Relaxed point defects in Ga3S3As (Cc)

Each is one defect in a periodic cell, named by the atoms that it adds and removes. Nearby atoms may have rearranged, and its site needn't be the most stable one. Unless it was free, the lattice is the bulk crystal's, which may come from another functional.

One interstitial As atom (As9Ga24S24, charge +1), relaxed in r2SCAN+rVV10:
57
Lattice="0.0923 0 10.6807 -7.6115 -7.5711 5.3311 7.6115 -7.5711 -5.3311" pbc="T T T"
S 5.588 -8.215 -3.784
As 4.75 -6.366 -2.597
S 3.754 -10.384 -1.348
S 3.462 -7.098 -0.729
Ga 3.732 -4.932 0.03
Ga 0.104 -8.39 0.134
As 1.889 -12.331 1.322
S 5.832 -8.459 1.34
S 1.839 -4.722 1.353
S 1.812 -8.308 1.536
Ga -1.858 -10.311 2.583
Ga 1.853 -10.252 2.559
Ga 1.942 -2.764 2.56
Ga -1.967 -2.681 2.661
Ga 5.949 -6.67 2.845
Ga -1.752 -6.612 2.813
S 0.184 -14.256 4.029
As -3.836 -10.459 3.981
S -0.011 -10.384 3.976
As 3.836 -10.33 3.978
S -3.782 -6.661 3.981
S 3.885 -6.599 3.972
As 0.011 -2.725 4.012
S 0.061 -6.713 4.052
Ga 0.083 -12.307 5.238
Ga -0.061 -4.839 5.199
Ga 3.823 -4.633 5.183
Ga -3.756 -4.759 5.277
Ga 3.921 -8.393 5.431
Ga -3.629 -8.488 5.458
Ga 0.286 -0.867 5.557
S 1.941 -12.307 6.638
S -5.675 -8.434 6.617
S 1.947 -8.443 6.613
S -1.891 -4.738 6.641
As 1.881 -4.707 6.628
As -1.862 -12.358 6.666
S -1.802 -8.368 6.674
Ga 2.017 -10.361 7.875
Ga -1.909 -10.227 7.855
Ga -1.8 -2.815 7.921
Ga 1.911 -2.657 7.907
Ga -5.435 -6.673 8.141
Ga 2.233 -6.647 8.067
S -3.803 -10.289 9.236
As 0.073 -10.286 9.269
S 0.093 -6.611 9.297
S 0.041 -2.77 9.333
S -3.614 -6.707 9.372
S 0.116 -14.38 9.458
Ga 0.148 -12.401 10.426
Ga -3.809 -4.849 10.553
Ga 0.109 -4.724 10.574
S -1.792 -12.02 11.683
S -1.844 -8.396 11.999
As -1.857 -4.691 11.985
S -5.511 -8.342 12.113

One interstitial As atom (As9Ga24S24, charge +3), loosely relaxed in r2SCAN+rVV10:
57
Lattice="0.0923 0 10.6807 -7.6115 -7.5711 5.3311 7.6115 -7.5711 -5.3311" pbc="T T T"
S 5.709 -8.343 -3.88
S 3.726 -10.606 -1.538
S 3.727 -6.951 -1.178
Ga 3.72 -4.901 0.043
As 3.586 -8.75 0.265
As 1.871 -12.382 1.341
S 1.843 -4.848 1.366
S 5.976 -8.49 1.458
S 1.655 -8.304 1.533
Ga -1.863 -2.718 2.46
Ga -1.905 -10.482 2.6
Ga 1.964 -2.878 2.623
Ga 1.809 -10.375 2.67
Ga -1.804 -6.731 2.842
Ga 5.961 -6.656 2.951
S 0.041 -14.311 3.955
As -3.868 -10.478 4.003
S -0.054 -10.427 4.015
As 3.822 -10.387 4
S -3.834 -6.766 4.003
S 3.884 -6.711 4.003
As -0.007 -2.866 4.009
S 0.023 -6.879 4.066
Ga 0.049 -12.408 5.237
Ga -0.022 -4.985 5.212
Ga -3.768 -4.895 5.303
Ga 3.899 -4.788 5.275
Ga 0.341 -0.933 5.427
Ga -3.651 -8.556 5.52
Ga 4.029 -8.493 5.509
S 1.898 -12.444 6.621
S 1.93 -8.568 6.603
S -1.89 -4.81 6.635
As -1.887 -12.422 6.687
S -5.694 -8.549 6.66
S -1.814 -8.445 6.722
As 1.928 -4.85 6.676
Ga 1.857 -10.504 7.823
Ga -1.968 -10.303 7.891
Ga 1.883 -2.764 7.92
Ga -1.794 -2.941 7.978
Ga 1.937 -6.815 8.082
Ga -5.515 -6.756 8.151
As -0.015 -10.462 9.335
S -3.796 -10.429 9.34
S -0.005 -6.688 9.307
S -3.706 -6.829 9.393
S 0.041 -2.849 9.362
S 0.178 -14.394 9.458
Ga -3.838 -4.95 10.537
Ga 0.003 -12.536 10.623
Ga 0.094 -4.778 10.622
Ga -0.031 -8.507 10.726
S -1.87 -12.413 12.021
S -1.919 -8.542 12.029
As -1.891 -4.839 11.991
S -5.556 -8.442 12.118

One interstitial As atom (As9Ga24S24, charge -1), loosely relaxed in r2SCAN+rVV10:
57
Lattice="0.0923 0 10.6807 -7.6115 -7.5711 5.3311 7.6115 -7.5711 -5.3311" pbc="T T T"
S 5.756 -8.412 -3.901
S 3.803 -10.369 -1.297
S 3.752 -6.808 -1.137
Ga 3.735 -4.851 -0.091
Ga -0.09 -12.601 0.116
Ga 0.153 -8.552 0.218
S 1.812 -4.756 1.26
As 1.98 -12.316 1.368
S 5.815 -8.485 1.354
S 1.996 -8.419 1.429
S -1.758 -8.549 1.549
As -1.64 -12.752 1.982
Ga 1.724 -2.731 2.343
Ga -2.007 -2.724 2.583
Ga 1.931 -10.258 2.66
Ga -1.58 -10.503 2.905
Ga -1.656 -6.699 2.879
Ga 5.913 -6.671 2.863
S 3.819 -6.816 3.921
As -3.766 -10.336 4.03
S -3.696 -6.627 4.044
As -0.055 -2.762 3.989
S 0.155 -14.176 4.082
As 3.899 -10.4 4.068
S 0.142 -6.717 4.136
S 0.259 -10.241 4.313
Ga 3.44 -4.792 4.901
Ga -0.071 -4.841 5.274
Ga -3.699 -4.713 5.321
Ga 0.163 -12.272 5.401
Ga -3.672 -8.443 5.531
Ga 0.235 -0.889 5.52
Ga 4.02 -8.485 5.552
S -5.783 -8.315 6.555
As -1.906 -12.356 6.678
S 2.008 -8.526 6.744
As 1.848 -4.841 6.689
S -1.867 -4.737 6.713
S 2.012 -12.385 6.781
S -1.858 -8.388 6.793
Ga 2.049 -2.734 7.86
Ga -1.977 -10.283 7.953
Ga -1.756 -2.803 7.985
Ga 1.985 -10.438 8.061
Ga 2.092 -6.734 8.214
Ga -5.441 -6.644 8.176
S -4.09 -10.363 9.001
S 0.134 -2.862 9.303
S 0.133 -14.344 9.386
As -0.011 -10.477 9.428
S 0.055 -6.764 9.361
S -3.668 -6.821 9.467
Ga 0.073 -4.805 10.55
Ga -3.792 -4.936 10.624
S -2.505 -11.326 11.161
As -1.834 -4.818 12.029
S -5.545 -8.406 12.069

One interstitial As atom (As9Ga24S24, charge -3), relaxed in r2SCAN+rVV10:
57
Lattice="0.0923 0 10.6807 -7.6115 -7.5711 5.3311 7.6115 -7.5711 -5.3311" pbc="T T T"
S 5.7 -8.425 -3.91
S 3.777 -10.365 -1.265
S 3.839 -6.785 -1.157
Ga 3.866 -4.8 -0.182
S 1.955 -4.731 1.247
S 1.674 -8.587 1.321
As 1.724 -12.307 1.444
S 5.783 -8.539 1.358
Ga -1.79 -10.396 2.105
Ga -2.226 -6.743 2.361
Ga 0.608 -10.262 2.459
Ga 1.906 -2.792 2.543
Ga -2.005 -2.722 2.609
Ga 5.866 -6.736 2.845
As -0.651 -7.96 3.592
As 3.581 -10.274 3.788
As -3.527 -10.295 3.904
S 3.851 -6.801 3.958
As -0.036 -2.818 4.018
S 0.03 -14.252 4.082
S -3.908 -6.625 4.097
S 0.744 -6.488 4.392
S 0.603 -10.442 4.74
Ga -2.56 -8.34 5.071
Ga 3.771 -4.868 5.179
Ga -3.892 -4.713 5.367
Ga 0.29 -12.474 5.5
Ga 3.998 -8.614 5.479
Ga -0.05 -4.743 5.481
Ga 0.174 -0.929 5.51
As -1.852 -12.428 6.66
S -5.704 -8.516 6.659
S -1.964 -4.754 6.725
S 2.029 -8.495 6.806
As 1.982 -4.684 6.81
S 2.168 -12.502 6.912
S -1.976 -8.284 7.186
Ga -1.925 -10.369 7.886
Ga 2.016 -10.466 8.003
Ga 2.081 -2.598 8.041
Ga -5.61 -6.765 8.08
Ga -1.861 -2.821 8.107
Ga 2.175 -6.673 8.209
S -3.854 -10.535 9.248
S 0.121 -14.413 9.329
As -0.001 -10.464 9.322
S 0.089 -6.588 9.271
S -3.829 -6.643 9.389
S 0.127 -2.789 9.353
Ga -3.912 -4.69 10.438
Ga -0.011 -12.583 10.569
Ga 0.168 -4.723 10.601
Ga -0.02 -8.444 10.7
S -2.249 -8.522 11.421
S -1.991 -12.508 11.823
As -1.901 -4.688 11.86
S -5.588 -8.394 12.045

One interstitial As atom (As9Ga24S24, charge +2, atomic moments summing to 0.6 μB), relaxed in r2SCAN+rVV10:
57
Lattice="0.0923 0 10.6807 -7.6115 -7.5711 5.3311 7.6115 -7.5711 -5.3311" pbc="T T T"
S 5.626 -8.284 -3.844
As 5.039 -6.425 -2.575
S 3.75 -10.362 -1.326
S 3.439 -7.007 -0.963
Ga 3.701 -4.868 0.008
Ga 0.084 -8.434 0.161
As 1.906 -12.315 1.318
S 5.8 -8.452 1.324
S 1.829 -4.741 1.346
S 1.865 -8.306 1.459
Ga 1.865 -10.225 2.546
Ga -1.844 -10.293 2.602
Ga 1.945 -2.767 2.563
Ga -1.975 -2.721 2.698
Ga 5.957 -6.672 2.83
Ga -1.738 -6.619 2.838
S 0.192 -14.238 4.045
As -3.823 -10.415 3.987
S 0.009 -10.355 3.978
As 3.834 -10.334 3.98
S -3.774 -6.645 3.99
S 3.887 -6.595 3.956
As 0.023 -2.749 4.027
S 0.091 -6.728 4.053
Ga -0.016 -4.87 5.228
Ga 3.857 -4.644 5.174
Ga 0.086 -12.274 5.253
Ga -3.726 -4.748 5.29
Ga 3.9 -8.384 5.404
Ga -3.623 -8.457 5.475
Ga 0.259 -0.881 5.562
As -1.886 -12.359 6.65
S -5.682 -8.44 6.612
S 1.941 -8.449 6.617
S 1.933 -12.312 6.652
S -1.799 -8.357 6.694
S -1.861 -4.742 6.658
As 1.95 -4.733 6.667
Ga 2.017 -10.37 7.891
Ga -1.923 -10.23 7.851
Ga -1.803 -2.808 7.917
Ga 1.921 -2.653 7.925
Ga -5.433 -6.667 8.111
Ga 1.91 -6.673 8.111
S -3.807 -10.292 9.251
As 0.06 -10.299 9.265
S -0.046 -6.622 9.346
S 0.042 -2.761 9.329
S 0.119 -14.392 9.449
S -3.65 -6.722 9.392
Ga 0.18 -12.414 10.411
Ga -3.824 -4.854 10.56
Ga 0.081 -4.691 10.598
S -1.766 -12.003 11.688
S -1.849 -8.395 12.013
As -1.876 -4.703 12.004
S -5.523 -8.362 12.094

One interstitial As atom (As9Ga24S24, charge -2, atomic moments summing to 0.6 μB), loosely relaxed in r2SCAN+rVV10:
57
Lattice="0.0923 0 10.6807 -7.6115 -7.5711 5.3311 7.6115 -7.5711 -5.3311" pbc="T T T"
S 5.721 -8.427 -3.922
S 3.784 -10.355 -1.255
S 3.823 -6.818 -1.114
Ga 3.861 -4.827 -0.153
S 5.781 -8.539 1.336
S 1.95 -4.722 1.255
As 1.746 -12.339 1.399
S 1.434 -8.422 1.581
Ga -1.788 -10.396 2.111
Ga -2.214 -6.763 2.259
Ga 0.637 -10.383 2.446
Ga 1.921 -2.785 2.544
Ga -1.991 -2.707 2.617
Ga 5.873 -6.748 2.829
As -0.743 -7.93 3.676
As 3.598 -10.273 3.774
As -3.553 -10.343 3.889
S 3.861 -6.795 3.957
S -3.855 -6.626 4.041
As -0.021 -2.811 4.018
S 0.04 -14.227 4.075
S 0.734 -6.494 4.343
S 0.609 -10.401 4.717
Ga -2.767 -8.412 5.149
Ga 3.789 -4.863 5.177
Ga -3.84 -4.71 5.345
Ga 0.275 -12.44 5.499
Ga 4.016 -8.613 5.47
Ga -0.03 -4.748 5.477
Ga 0.178 -0.912 5.504
As -1.846 -12.415 6.674
S -5.661 -8.502 6.658
S -1.942 -4.772 6.719
S 2.047 -8.497 6.8
As 1.996 -4.702 6.804
S 2.162 -12.486 6.89
S -1.905 -8.293 7.154
Ga -1.911 -10.367 7.92
Ga 2.035 -10.462 7.997
Ga 2.061 -2.599 8.013
Ga -5.593 -6.762 8.106
Ga -1.849 -2.818 8.085
Ga 2.187 -6.684 8.216
S 0.129 -14.422 9.313
S -3.844 -10.52 9.257
As 0.033 -10.461 9.346
S 0.094 -6.591 9.276
S 0.13 -2.782 9.341
S -3.792 -6.64 9.375
Ga -3.894 -4.686 10.427
Ga -0.023 -12.606 10.56
Ga 0.177 -4.712 10.589
Ga -0.07 -8.435 10.702
S -2.292 -8.549 11.4
S -1.982 -12.517 11.83
As -1.889 -4.671 11.85
S -5.584 -8.383 12.039

One interstitial Ga atom (As8Ga25S24, charge +3), relaxed in r2SCAN+rVV10:
57
Lattice="0.0923 0 10.6807 -7.6115 -7.5711 5.3311 7.6115 -7.5711 -5.3311" pbc="T T T"
S 5.798 -8.404 -4.012
Ga 5.664 -6.61 -2.619
S 3.819 -10.328 -1.362
S 3.86 -6.739 -1.233
Ga 3.809 -4.717 -0.046
Ga 0.204 -8.434 0.174
As 1.942 -12.285 1.288
S -1.853 -8.451 1.299
S 5.76 -8.465 1.319
S 1.94 -4.741 1.31
S 2.035 -8.304 1.378
Ga 1.932 -10.189 2.522
Ga -1.935 -2.777 2.607
Ga 2.019 -2.79 2.59
Ga -1.801 -10.274 2.665
Ga -1.7 -6.654 2.817
Ga 5.97 -6.674 2.808
S 0.053 -14.164 3.982
As 3.865 -10.37 3.976
As -3.814 -10.283 3.964
S 0.078 -10.284 3.979
S 0.132 -6.746 4.032
S -3.738 -6.617 3.972
S 3.909 -6.624 3.963
As 0.037 -2.784 3.979
Ga -0.009 -4.896 5.217
Ga -3.682 -4.708 5.246
Ga 3.853 -4.712 5.207
Ga 0.095 -12.161 5.295
Ga 3.948 -8.43 5.4
Ga -3.577 -8.39 5.488
Ga 0.176 -0.937 5.528
S 1.955 -12.322 6.649
S -5.646 -8.462 6.618
As -1.856 -12.297 6.689
S 2.015 -8.469 6.657
S -1.765 -8.32 6.729
S -1.847 -4.756 6.653
As 1.948 -4.711 6.661
Ga 2.039 -10.402 7.941
Ga -1.896 -10.18 7.901
Ga -1.773 -2.827 7.918
Ga 1.926 -2.6 7.884
Ga -5.414 -6.648 8.027
Ga 2.073 -6.649 8.078
S -3.748 -10.323 9.338
As 0.061 -10.32 9.33
S 0.155 -6.638 9.34
S 0.079 -2.766 9.313
S 0.127 -14.396 9.443
S -3.763 -6.803 9.446
Ga 0.166 -12.454 10.458
Ga -3.801 -4.883 10.547
Ga 0.173 -4.695 10.584
As -1.821 -4.775 11.949
S -1.787 -12.275 11.982
S -5.599 -8.304 12.036

One interstitial Ga atom (As8Ga25S24, charge +1), relaxed in r2SCAN+rVV10:
57
Lattice="0.0923 0 10.6807 -7.6115 -7.5711 5.3311 7.6115 -7.5711 -5.3311" pbc="T T T"
S 5.662 -8.195 -3.817
Ga 5.515 -6.057 -2.163
S 3.746 -10.348 -1.352
S 3.42 -6.965 -1.02
Ga 3.688 -4.913 -0.053
Ga 0.101 -8.43 0.151
As 1.883 -12.324 1.32
S 5.812 -8.466 1.321
S 1.821 -4.726 1.329
S 1.878 -8.338 1.455
Ga 1.912 -2.763 2.534
Ga -1.878 -10.346 2.571
Ga 1.855 -10.235 2.567
Ga -1.988 -2.603 2.619
Ga 5.931 -6.677 2.83
Ga -1.754 -6.618 2.815
S 3.858 -6.638 3.939
As -3.833 -10.426 3.983
S -0.023 -10.399 3.957
As 3.823 -10.304 4.009
S -3.786 -6.643 3.982
As -0.008 -2.76 4
S 0.319 -14.309 4.111
S 0.057 -6.749 4.057
Ga 3.793 -4.673 5.118
Ga -0.058 -4.873 5.202
Ga 0.064 -12.299 5.258
Ga -3.761 -4.725 5.256
Ga -3.626 -8.466 5.446
Ga 3.977 -8.366 5.488
Ga 0.289 -0.961 5.592
As -1.916 -12.376 6.645
S 1.931 -12.302 6.648
S 1.936 -8.453 6.603
S -5.675 -8.424 6.596
As 1.906 -4.752 6.635
S -1.902 -4.73 6.636
S -1.812 -8.377 6.686
Ga -1.937 -10.251 7.849
Ga 2.004 -10.358 7.893
Ga -1.83 -2.814 7.928
Ga 1.913 -2.699 7.934
Ga -5.367 -6.678 8.1
Ga 1.933 -6.678 8.109
S -3.842 -10.305 9.229
As 0.041 -10.31 9.274
S -0.048 -6.627 9.331
S 0.028 -2.787 9.323
S 0.117 -14.378 9.418
S -3.577 -6.681 9.366
Ga 0.118 -12.425 10.433
Ga -3.815 -4.836 10.567
Ga 0.063 -4.712 10.603
S -1.867 -12.081 11.67
S -1.838 -8.41 12.002
As -1.883 -4.68 12.021
S -5.516 -8.391 12.137

One interstitial Ga atom (As8Ga25S24, charge +2, atomic moments summing to 0.7 μB), relaxed in r2SCAN+rVV10:
57
Lattice="0.0923 0 10.6807 -7.6115 -7.5711 5.3311 7.6115 -7.5711 -5.3311" pbc="T T T"
S 5.706 -8.307 -3.915
Ga 5.537 -6.431 -2.414
S 3.756 -10.334 -1.345
S 3.572 -6.87 -1.1
Ga 3.718 -4.826 -0.038
Ga 0.107 -8.428 0.159
As 1.883 -12.302 1.311
S 5.772 -8.461 1.323
S 1.851 -4.732 1.331
S 1.916 -8.313 1.411
Ga 1.864 -10.205 2.544
Ga -1.867 -10.306 2.613
Ga 1.938 -2.773 2.569
Ga -1.987 -2.692 2.626
Ga 5.926 -6.673 2.826
Ga -1.755 -6.631 2.824
As -3.843 -10.367 3.985
S -0.003 -10.346 3.97
As 3.82 -10.327 3.991
S 0.069 -6.747 4.048
S -3.791 -6.628 3.983
S 3.86 -6.62 3.958
As -0.009 -2.765 4.001
S 0.196 -14.24 4.078
Ga -0.058 -4.881 5.213
Ga 3.8 -4.674 5.164
Ga 0.075 -12.233 5.288
Ga -3.749 -4.716 5.26
Ga 3.934 -8.391 5.446
Ga -3.635 -8.431 5.471
Ga 0.225 -0.943 5.574
S 1.944 -8.461 6.631
S -5.689 -8.437 6.619
As 1.902 -4.734 6.65
As -1.905 -12.343 6.659
S 1.927 -12.312 6.664
S -1.818 -8.351 6.705
S -1.898 -4.739 6.65
Ga 1.999 -10.376 7.923
Ga -1.946 -10.222 7.866
Ga -1.818 -2.815 7.927
Ga 1.905 -2.657 7.916
Ga -5.412 -6.657 8.08
Ga 1.947 -6.665 8.094
S -3.819 -10.301 9.281
As 0.02 -10.312 9.299
S 0 -6.624 9.336
S 0.036 -2.769 9.323
S 0.097 -14.377 9.437
S -3.675 -6.73 9.41
Ga 0.105 -12.43 10.457
Ga -3.831 -4.847 10.562
Ga 0.093 -4.695 10.598
S -1.864 -12.164 11.821
S -1.837 -8.423 11.998
As -1.876 -4.72 11.993
S -5.559 -8.357 12.092

S in place of one Ga atom (As8Ga23S25, charge +1), relaxed in r2SCAN+rVV10:
56
Lattice="0.0923 0 10.6807 -7.6115 -7.5711 5.3311 7.6115 -7.5711 -5.3311" pbc="T T T"
S 5.767 -8.38 -3.942
S 3.735 -10.329 -1.351
S 3.86 -6.778 -1.277
Ga 3.739 -4.906 -0.109
Ga 0.145 -8.459 0.243
As 1.875 -12.371 1.3
S 5.772 -8.461 1.296
S 1.859 -4.767 1.297
S 1.988 -8.423 1.462
Ga -2.069 -2.668 2.539
Ga -1.864 -10.445 2.619
Ga 1.819 -10.33 2.582
Ga 1.944 -2.856 2.594
Ga -1.902 -6.747 2.781
Ga 5.903 -6.681 2.833
S -0.001 -6.696 3.891
As -0.059 -2.796 3.932
As -3.846 -10.378 3.99
S -0.007 -10.386 4.017
As 3.89 -10.365 3.963
S -3.858 -6.655 3.995
S 3.852 -6.713 4.004
S 0.222 -14.164 4.05
Ga -0.035 -4.88 5.16
Ga -3.78 -4.694 5.221
Ga 3.888 -4.777 5.28
Ga 0.119 -12.264 5.409
Ga -3.647 -8.47 5.48
Ga 0.197 -0.887 5.453
Ga 4.008 -8.44 5.571
As 1.896 -4.805 6.638
S -1.884 -4.734 6.569
As -1.942 -12.351 6.665
S -5.649 -8.47 6.704
S 1.954 -8.472 6.661
S -1.882 -8.337 6.804
S 1.76 -12.305 6.933
Ga 1.95 -2.694 7.84
Ga -1.943 -10.269 7.92
Ga -1.747 -2.821 7.853
Ga 1.898 -10.366 7.99
Ga -5.427 -6.668 8.146
Ga 2.141 -6.693 8.157
S -3.255 -6.509 9.035
S -3.822 -10.415 9.322
S 0.074 -2.794 9.276
As -0.03 -10.321 9.416
S 0.129 -6.697 9.363
S 0.054 -14.398 9.468
S -3.663 -4.961 10.33
Ga 0.163 -4.729 10.521
Ga -0.014 -12.473 10.55
As -1.87 -4.791 11.89
S -1.861 -12.36 12.002
S -1.844 -8.525 12.001
S -5.588 -8.383 12.012

As in place of one S atom (As9Ga24S23, charge -1), relaxed in r2SCAN+rVV10:
56
Lattice="0.0923 0 10.6807 -7.6115 -7.5711 5.3311 7.6115 -7.5711 -5.3311" pbc="T T T"
S 5.737 -8.374 -3.936
S 3.775 -10.403 -1.376
S 3.856 -6.763 -1.268
Ga 3.76 -4.872 -0.128
Ga 0.164 -8.452 0.149
As 1.872 -12.351 1.281
S 5.779 -8.472 1.343
S 1.899 -4.738 1.294
S 1.989 -8.399 1.371
Ga 1.884 -10.279 2.537
Ga -1.858 -10.39 2.584
Ga 1.95 -2.818 2.593
Ga -1.97 -2.692 2.551
Ga -1.753 -6.685 2.81
Ga 5.918 -6.688 2.818
S -3.804 -6.679 3.942
S 0.135 -6.738 3.931
S 0.037 -14.231 3.99
As -3.839 -10.356 3.964
S 0.007 -10.378 3.962
As 3.831 -10.323 3.981
S 3.893 -6.645 4.002
As -0.016 -2.813 3.989
Ga 0.069 -12.305 5.247
Ga -0.088 -4.937 5.239
Ga -3.681 -4.765 5.29
Ga 3.912 -4.722 5.268
Ga 4.013 -8.452 5.499
Ga -3.644 -8.443 5.455
Ga 0.178 -0.903 5.481
As -1.901 -12.354 6.644
S 1.931 -12.308 6.63
As 1.932 -4.779 6.622
S -5.666 -8.47 6.651
S 1.981 -8.461 6.67
S -1.822 -8.38 6.703
As -1.87 -5.035 6.831
Ga 2.018 -10.392 7.93
Ga -1.918 -10.259 7.863
Ga -1.789 -2.892 7.89
Ga 1.892 -2.703 7.887
Ga -5.548 -6.659 8.138
Ga 2.146 -6.653 8.15
S -3.776 -10.376 9.291
As 0.032 -10.343 9.31
S 0.12 -6.647 9.346
S 0.121 -14.316 9.394
S 0.074 -2.757 9.355
S -3.785 -6.781 9.456
Ga -3.813 -4.844 10.532
Ga 0.017 -12.435 10.554
Ga 0.119 -4.703 10.592
S -1.837 -12.315 11.98
S -1.788 -8.482 11.981
As -1.861 -4.779 11.978
S -5.614 -8.393 12.055

As in place of one Ga atom (As9Ga23S24, charge +2), relaxed in r2SCAN+rVV10:
56
Lattice="0.0923 0 10.6807 -7.6115 -7.5711 5.3311 7.6115 -7.5711 -5.3311" pbc="T T T"
S 5.798 -8.376 -3.98
S 3.787 -10.361 -1.346
S 3.85 -6.792 -1.273
Ga 3.756 -4.9 -0.136
Ga 0.164 -8.463 0.161
As 1.874 -12.354 1.29
S 5.748 -8.493 1.326
As -1.919 -4.773 1.344
S 1.881 -4.768 1.295
S 1.977 -8.39 1.417
Ga 1.782 -10.286 2.525
Ga -1.887 -10.435 2.576
Ga 1.957 -2.859 2.606
Ga -1.976 -2.624 2.578
Ga -1.821 -6.781 2.828
Ga 5.921 -6.695 2.826
As 3.81 -10.278 3.95
S 0.068 -14.251 3.985
As -3.846 -10.365 3.982
S -0.024 -10.371 3.989
S -3.82 -6.669 3.991
S 0.06 -6.746 3.96
S 3.88 -6.676 3.991
As -0.021 -2.822 3.99
Ga 0.032 -12.323 5.216
Ga -0.039 -4.92 5.212
Ga -3.745 -4.737 5.249
Ga 3.891 -4.749 5.271
Ga -3.646 -8.47 5.496
Ga 0.18 -0.917 5.49
Ga 4.021 -8.388 5.563
S 1.993 -12.333 6.623
S -1.894 -4.79 6.647
As 1.911 -4.793 6.649
As -1.902 -12.354 6.655
S -5.673 -8.487 6.689
S 1.97 -8.479 6.654
S -1.903 -8.297 6.84
Ga -1.928 -10.255 7.884
Ga -1.763 -2.855 7.89
Ga 1.927 -2.686 7.862
Ga 2.015 -10.354 7.974
Ga -5.57 -6.671 8.113
Ga 2.131 -6.678 8.165
S 0.167 -14.326 9.337
S -3.788 -10.4 9.309
As 0.025 -10.373 9.33
S 0.092 -6.674 9.335
S 0.052 -2.793 9.306
S -3.659 -6.62 9.413
Ga -0.003 -12.482 10.544
Ga 0.16 -4.734 10.541
As -3.78 -4.779 10.555
S -1.849 -12.363 11.979
S -1.811 -8.515 11.974
S -5.596 -8.379 12.026

As in place of one Ga atom (As9Ga23S24, charge +1, atomic moments summing to 0.7 μB), loosely relaxed in r2SCAN+rVV10:
56
Lattice="0.0923 0 10.6807 -7.6115 -7.5711 5.3311 7.6115 -7.5711 -5.3311" pbc="T T T"
S 5.768 -8.369 -3.952
S 3.77 -10.358 -1.357
S 3.854 -6.778 -1.281
Ga 3.74 -4.897 -0.127
Ga 0.153 -8.451 0.19
As 1.878 -12.358 1.302
S 5.77 -8.472 1.314
S 1.874 -4.769 1.293
S 1.979 -8.394 1.423
Ga -2.007 -2.66 2.542
Ga -1.87 -10.417 2.598
Ga 1.838 -10.288 2.555
Ga 1.949 -2.85 2.585
Ga -1.801 -6.723 2.817
Ga 5.903 -6.685 2.831
S 0.152 -14.206 4.015
As -3.844 -10.365 3.983
S -0.005 -10.376 3.994
As 3.854 -10.338 3.965
S 0.048 -6.757 4.003
S -3.812 -6.654 3.986
S 3.866 -6.684 4.003
As -0.033 -2.804 3.96
Ga -0.032 -4.894 5.193
Ga -3.758 -4.721 5.244
Ga 0.049 -12.289 5.305
Ga 3.891 -4.754 5.273
Ga -3.649 -8.462 5.478
Ga 4.018 -8.438 5.54
Ga 0.193 -0.9 5.471
S -1.886 -4.758 6.618
As 1.909 -4.788 6.646
As -1.94 -12.353 6.659
S -5.68 -8.487 6.656
S 1.964 -8.477 6.655
S 1.782 -12.325 6.835
S -1.874 -8.332 6.79
Ga -1.936 -10.261 7.894
Ga -1.771 -2.835 7.885
Ga 1.94 -2.68 7.853
Ga 1.96 -10.353 7.987
Ga -5.483 -6.692 8.112
Ga 2.135 -6.685 8.153
S -3.463 -6.69 9.165
S -3.805 -10.403 9.305
S 0.108 -6.675 9.339
S 0.068 -2.789 9.288
S 0.104 -14.35 9.407
As -0.006 -10.341 9.369
As -3.823 -4.945 10.518
Ga 0.153 -4.726 10.537
Ga -0.002 -12.464 10.558
S -1.854 -12.341 11.991
S -1.811 -8.493 12.001
S -5.587 -8.371 12.019
As -1.829 -4.782 11.963

Ga in place of one S atom (As8Ga25S23, charge +1), relaxed in r2SCAN+rVV10:
56
Lattice="0.0923 0 10.6807 -7.6115 -7.5711 5.3311 7.6115 -7.5711 -5.3311" pbc="T T T"
S 5.755 -8.36 -3.943
S 3.757 -10.373 -1.377
S 3.892 -6.754 -1.27
Ga 3.787 -4.872 -0.122
Ga 0.238 -8.461 0.168
As 1.83 -12.389 1.314
S -1.828 -8.452 1.307
S 5.779 -8.43 1.324
S 1.938 -4.83 1.319
S 2.032 -8.418 1.433
As -1.832 -4.751 1.382
Ga 1.91 -2.881 2.546
Ga -1.836 -10.384 2.571
Ga 1.897 -10.308 2.577
Ga -1.96 -2.646 2.578
Ga 5.915 -6.624 2.818
Ga -1.705 -6.686 2.857
S -0.053 -14.26 3.98
S 0.012 -10.385 3.976
As 3.859 -10.386 4.017
As -3.79 -10.33 3.992
S 3.887 -6.655 3.989
S -3.79 -6.646 3.985
As -0.015 -2.81 4.019
S -0.002 -6.872 4.238
Ga 0.137 -12.328 5.229
Ga -3.815 -4.718 5.244
Ga -0.046 -4.912 5.266
Ga 3.872 -4.757 5.282
Ga 4.029 -8.458 5.498
Ga -3.818 -8.419 5.496
Ga 0.196 -0.883 5.499
S -5.943 -8.665 6.425
S 2.054 -12.378 6.526
As -1.857 -12.273 6.626
S 1.993 -8.477 6.663
As 1.922 -4.767 6.688
S -1.954 -4.701 6.662
S -2.26 -8.084 7.182
Ga 2.046 -10.457 7.849
Ga -1.816 -2.759 7.937
Ga 1.955 -2.64 7.877
Ga -1.95 -10.246 7.965
Ga -5.779 -6.919 7.966
Ga 2.173 -6.688 8.166
Ga -3.579 -6.912 8.902
S -3.841 -10.385 9.303
As 0.075 -10.323 9.278
S 0.075 -2.805 9.283
S 0.128 -14.299 9.368
S 0.145 -6.664 9.361
Ga 0.007 -12.413 10.513
Ga -3.546 -4.975 10.495
Ga 0.187 -4.722 10.603
S -1.847 -12.293 11.952
S -5.558 -8.328 12.019
